Relaxed structures: Ir(111) on CaZrO3(001) (orthorhombic perovskite structure)

The metal film is strained to fit the substrate, and the learned potential PET-MAD placed it. DFT then relaxed the substrate's upper half and the film's two nearest planes, with the rest of the film rigid.

The strained film alone (56 Ir atoms), relaxed in r2SCAN+rVV10:
56
Lattice="5.7553 7.9908 0 -5.7553 7.9908 0 0 0 29.5976" pbc="T T F"
Ir -0.112 0.557 17.523
Ir 0.255 3.325 17.514
Ir 2.723 4.484 17.513
Ir -1.76 5.101 17.523
Ir 0.703 6.262 17.521
Ir -3.85 6.774 17.514
Ir 3.178 7.396 17.523
Ir -1.386 7.9 17.511
Ir 1.079 9.042 17.52
Ir -3.403 9.672 17.524
Ir 3.546 10.185 17.513
Ir -0.937 10.821 17.52
Ir 1.531 11.968 17.523
Ir -0.57 13.6 17.512
Ir 0.774 1.845 19.68
Ir -1.29 3.549 19.667
Ir 1.178 4.691 19.661
Ir -3.338 5.272 19.675
Ir 3.646 5.838 19.668
Ir -0.872 6.406 19.676
Ir 1.594 7.55 19.676
Ir -2.933 8.116 19.667
Ir 4.061 8.691 19.676
Ir -0.467 9.26 19.666
Ir 2 10.401 19.664
Ir -2.516 10.977 19.675
Ir -0.05 12.116 19.675
Ir 0.355 14.964 19.662
Ir -0.781 2.031 21.818
Ir 1.686 3.172 21.818
Ir -0.37 4.885 21.818
Ir 2.097 6.026 21.818
Ir -2.425 6.597 21.818
Ir 4.563 7.168 21.818
Ir 0.041 7.739 21.818
Ir -4.481 8.309 21.818
Ir 2.508 8.88 21.818
Ir -2.014 9.451 21.818
Ir 0.452 10.592 21.818
Ir 2.919 11.734 21.818
Ir -1.603 12.305 21.818
Ir 0.863 13.446 21.818
Ir -0.233 0.509 24.031
Ir 0.178 3.363 24.031
Ir 2.645 4.504 24.031
Ir -1.877 5.075 24.031
Ir 0.589 6.216 24.031
Ir -3.933 6.787 24.031
Ir 3.056 7.358 24.031
Ir -1.466 7.929 24.031
Ir 1 9.07 24.031
Ir -3.522 9.641 24.031
Ir 3.467 10.212 24.031
Ir -1.055 10.783 24.031
Ir 1.411 11.924 24.031
Ir -0.644 13.637 24.031

The substrate's slab alone (16 Ca, 48 O and 16 Zr atoms), relaxed in r2SCAN+rVV10:
80
Lattice="5.7553 7.9908 0 -5.7553 7.9908 0 0 0 29.5976" pbc="T T F"
O -0.847 3.932 5.5
O -0.846 8.054 5.5
O 4.909 8.054 5.5
O -0.847 11.922 5.5
O -3.099 5.993 5.687
O 2.657 5.993 5.687
Ca 0.3 5.993 6.01
Ca 0.3 13.984 6.01
Ca 0.242 1.998 6.229
Ca 0.242 9.988 6.229
Zr -2.593 4.067 6.335
Zr -2.593 7.918 6.335
Zr 3.162 7.918 6.335
O -3.128 9.988 6.313
O 2.628 9.988 6.313
Zr -2.593 12.058 6.335
O 1.221 4.354 7.431
O -4.534 7.632 7.431
O 1.221 7.632 7.431
O 1.221 12.345 7.431
O -1.828 4.357 8.133
O -1.828 7.628 8.133
O 3.927 7.628 8.133
O -1.828 12.348 8.133
O -0.276 1.998 8.465
O -0.276 9.988 8.465
Zr 0.062 3.992 9.065
Ca -3.182 5.993 9.084
Ca 2.573 5.993 9.084
Zr -5.693 7.994 9.065
Zr 0.063 7.994 9.065
Zr 0.062 11.983 9.065
Ca -2.555 9.988 9.221
Ca 3.201 9.988 9.221
O 0.223 5.993 9.666
O 0.223 13.984 9.666
O 1.729 3.535 10.206
O -4.026 8.452 10.206
O 1.729 8.452 10.206
O 1.729 11.525 10.206
O -1.16 3.496 10.775
O -1.16 8.489 10.775
O 4.596 8.489 10.775
O -1.16 11.487 10.775
O -2.636 5.993 11.332
O 3.119 5.993 11.332
Ca 0.329 1.998 11.775
Ca 0.329 9.988 11.775
Zr -2.806 3.987 11.929
Ca -0.295 5.993 11.925
Zr -2.806 7.999 11.929
Zr 2.949 7.999 11.929
Zr -2.806 11.978 11.929
Ca -0.295 13.984 11.925
O -3.151 9.989 12.541
O 2.605 9.989 12.541
O 1.059 4.358 12.864
O -4.696 7.627 12.864
O 1.059 7.627 12.864
O 1.059 12.349 12.864
O -1.641 4.352 13.559
O -1.641 7.634 13.559
O 4.114 7.634 13.559
O -1.641 12.343 13.559
O -0.237 1.998 14.689
Zr 0.298 4.066 14.661
Zr -5.457 7.919 14.662
Zr 0.298 7.92 14.662
O -0.237 9.988 14.689
Zr 0.298 12.057 14.661
Ca -2.623 9.988 14.77
Ca 3.133 9.988 14.77
Ca -2.565 5.993 14.979
Ca 3.19 5.993 14.979
O -0.209 5.993 15.306
O -0.209 13.984 15.306
O 2.046 3.934 15.495
O -3.709 8.052 15.495
O 2.046 8.052 15.495
O 2.046 11.925 15.495

The strained film alone (56 Ir atoms), relaxed in r2SCAN+rVV10:
56
Lattice="5.7553 7.9908 0 -5.7553 7.9908 0 0 0 29.5976" pbc="T T F"
Ir 0.045 0.469 17.89
Ir 0.456 3.323 17.89
Ir 2.923 4.464 17.89
Ir -1.599 5.035 17.89
Ir 0.867 6.177 17.89
Ir -3.655 6.747 17.89
Ir 3.334 7.318 17.89
Ir -1.188 7.889 17.89
Ir 1.278 9.03 17.89
Ir -3.244 9.601 17.89
Ir 3.745 10.172 17.89
Ir -0.777 10.743 17.89
Ir 1.689 11.884 17.89
Ir -0.366 13.597 17.89
Ir 0.947 1.791 20.041
Ir -1.109 3.504 20.041
Ir 1.358 4.645 20.041
Ir -3.164 5.216 20.041
Ir 3.824 5.787 20.041
Ir -0.698 6.358 20.041
Ir 1.769 7.499 20.041
Ir -2.753 8.07 20.041
Ir 4.235 8.641 20.041
Ir -0.287 9.212 20.041
Ir 2.18 10.353 20.041
Ir -2.342 10.924 20.041
Ir 0.125 12.065 20.041
Ir 0.536 14.919 20.041
Ir -0.603 1.983 22.188
Ir 1.864 3.124 22.188
Ir -2.658 3.695 22.188
Ir -0.192 4.837 22.188
Ir 2.275 5.978 22.188
Ir -2.247 6.549 22.188
Ir 4.741 7.12 22.188
Ir 0.219 7.691 22.188
Ir -4.303 8.261 22.188
Ir 2.686 8.832 22.188
Ir -1.836 9.403 22.188
Ir 0.63 10.544 22.188
Ir -1.425 12.257 22.188
Ir 1.041 13.398 22.188
Ir -0.055 0.461 24.401
Ir 0.356 3.315 24.401
Ir 2.823 4.456 24.401
Ir -1.699 5.027 24.401
Ir 0.767 6.168 24.401
Ir -3.755 6.739 24.401
Ir 3.234 7.31 24.401
Ir -1.288 7.881 24.401
Ir 1.178 9.022 24.401
Ir -3.344 9.593 24.401
Ir 3.645 10.164 24.401
Ir -0.877 10.735 24.401
Ir 1.59 11.876 24.401
Ir -0.466 13.589 24.401
